Relaxed crystal structures

Si13Se2 (P-4m2), relaxed in r2SCAN+rVV10:
{"group": "P-4m2", "cell": {"a": 3.808, "c": 21.961}, "sites": [["Si", "1a", 0, 0, 0], ["Si", "2g", 0, 0.5, 0.0623], ["Si", "2f", 0.5, 0.5, 0.1246], ["Si", "2g", 0, 0.5, 0.8131], ["Si", "2e", 0, 0, 0.2492], ["Si", "2g", 0, 0.5, 0.3115], ["Si", "2f", 0.5, 0.5, 0.3728], ["Se", "2g", 0, 0.5, 0.5636]]}

SiSe4 (P-4), relaxed in r2SCAN+rVV10:
{"group": "P-4", "cell": {"a": 5.097, "c": 5.057}, "sites": [["Si", "1a", 0, 0, 0], ["Se", "4h", 0.3472, 0.1738, 0.237]]}

SiSe4 (I-42d), relaxed in r2SCAN+rVV10:
{"group": "I-42d", "cell": {"a": 7.876, "c": 8.526}, "sites": [["Si", "4a", 0, 0, 0], ["Se", "16e", 0.2208, 0.1036, 0.1514]]}

HgSe (P3121), relaxed in r2SCAN:
{"group": "P3_121", "cell": {"a": 4.414, "c": 9.898}, "sites": [["Hg", "3a", 0.7229, 0, "1/3"], ["Se", "3b", 0.4925, 0, "5/6"]]}

SiTe2 (I-42d), relaxed in r2SCAN+rVV10:
{"group": "I-42d", "cell": {"a": 6.34, "c": 9.907}, "sites": [["Si", "4a", 0, 0, 0], ["Te", "8d", 0.2402, 0.25, 0.125]]}

Si2Se3 (C2), relaxed in r2SCAN:
{"group": "C2", "cell": {"a": 7.257, "b": 10.902, "c": 7.239, "beta": 76.38}, "sites": [["Si", "4c", -0.0547, 0.345, 0.1604], ["Si", "4c", 0.1643, 0.6691, 0.9417], ["Se", "4c", 0.2213, 0.3285, 0.2629], ["Se", "4c", 0.7588, 0.5093, 0.2758], ["Se", "4c", 0.7725, 0.1673, 0.2175]]}

Hg2SiSe4 (I-42m), relaxed in r2SCAN:
{"group": "I-42m", "cell": {"a": 6.117, "c": 10.546}, "sites": [["Si", "2a", 0, 0, 0], ["Hg", "4d", 0, 0.5, 0.25], ["Se", "8i", 0.2339, 0.2339, 0.1008]]}

HgSiSe3 (C2221), relaxed in r2SCAN:
{"group": "C222_1", "cell": {"a": 6.236, "b": 15.21, "c": 5.851}, "sites": [["Hg", "4b", 0, 0.7617, 0.25], ["Si", "4b", 0, 0.0745, 0.25], ["Se", "8c", 0.2462, 0.855, 0.5278], ["Se", "4a", 0.2197, 0, 0]]}

Hg2SiSe4 (P-42m), relaxed in r2SCAN:
{"group": "P-42m", "cell": {"a": 6.036, "c": 5.302}, "sites": [["Si", "1a", 0, 0, 0], ["Hg", "2f", 0.5, 0, 0.5], ["Se", "4n", 0.2404, 0.2404, 0.1939]]}

Hg2SiTe4 (I-42m), relaxed in r2SCAN+rVV10:
{"group": "I-42m", "cell": {"a": 6.433, "c": 11.346}, "sites": [["Si", "2a", 0, 0, 0], ["Hg", "4d", 0, 0.5, 0.25], ["Te", "8i", 0.2467, 0.2467, 0.1019]]}

Hg2SiSe4 (Pc), relaxed in r2SCAN+rVV10:
{"group": "Pn", "cell": {"a": 7.95, "b": 6.896, "c": 6.62, "beta": 89.67}, "sites": [["Si", "2a", 0, 0.8268, 0], ["Hg", "2a", 0.5011, 0.8558, 0.0065], ["Hg", "2a", 0.7486, 0.3253, 0.0057], ["Se", "2a", 0.9622, 0.7929, 0.3418], ["Se", "2a", 0.5333, 0.8562, 0.4086], ["Se", "2a", 0.2764, 0.3128, 0.3419], ["Se", "2a", 0.7266, 0.3581, 0.4071]]}

Hg2SiSe4 (I41/a), relaxed in r2SCAN+rVV10:
{"group": "I4_1/a", "origin": 2, "cell": {"a": 12.878, "c": 5.135}, "sites": [["Si", "4a", 0, 0.25, 0.125], ["Hg", "8d", 0, 0, 0.5], ["Se", "16f", 0.1148, 0.3591, 0.3219]]}
